Orthorhombic ZnCdAt4 from first principles

This crystal was built from ZnAt2 (I-42d; itself a constructed crystal) by making a 2 + 2 superlattice of Zn and Cd (001) planes.

Method
Our DFT code relaxed the cell in r2SCAN, with our DFT code's soft PAW datasets, plane waves to 620 eV, Gaussian smearing of 0.02 eV. That geometry also served for the hybrid HSE06 (VASP). A copy was also relaxed with PBEsol (our DFT code).

Computing times, on virtual CPUs of a shared AMD EPYC server
Method | k-points | One run
r2SCAN (our DFT code) | 4×4×2 | 2.1 min on 2 CPUs
PBEsol (our DFT code) | 4×4×2 | 86 s on 2 CPUs
LAK (VASP) | 4×4×2 | not given
mTASK (VASP) | 4×4×2 | not given
HSE06 (VASP) | 2×2×1 | not given
DSH (VASP) | 2×2×1 | not given
One run is the wall time to compute the 12-atom cell from scratch, at fixed geometry with those k-points, plus any analysis of its bands, orbitals and charges, which differs between methods. One run of DSH (VASP) leaves out the run for its permittivity.

Spin-orbit coupling splits the 6p bands of At by 2 eV or more, so the gaps, masses and densities of states of a method without it are rough.

Properties
Band gap (eV): r2SCAN gives 2.16, HSE06 gives 2.60, PBEsol gives 1.51
Formation energy (eV/atom): r2SCAN gives −0.812, PBEsol gives −0.570
Volume per atom (Å³): r2SCAN gives 44.30, PBEsol gives 41.09
Bulk modulus (GPa): PBEsol gives 10

In r2SCAN the gap is direct in this ordered cell; the valence edge is mainly At p; the conduction edge is mainly Cd s, At p and Zn s. mTASK in the program VASP disagrees on the band gap, giving 3.37 eV. The hybrid DSH in the program VASP disagrees on the band gap, giving 3.26 eV. Local-orbital rev-vdW-DF2 in the program CP2K has no result, as it failed a test of convergence.

Stability
At 0 K, r2SCAN finds no imaginary vibration at the zone centre.

Structure
{"space_group": "P2221 (No. 17)", "abc_angstrom": [6.602, 12.252, 6.571], "angles": [90, 90, 90], "sites": [["Cd", "2d", 0.5, 0.3686, 0.25], ["Zn", "2c", 0, 0.1182, 0.25], ["At", "2b", 0.768, 0.5, 0], ["At", "2a", 0.753, 0, 0], ["At", "4e", 0.237, 0.7624, 0.0064]]}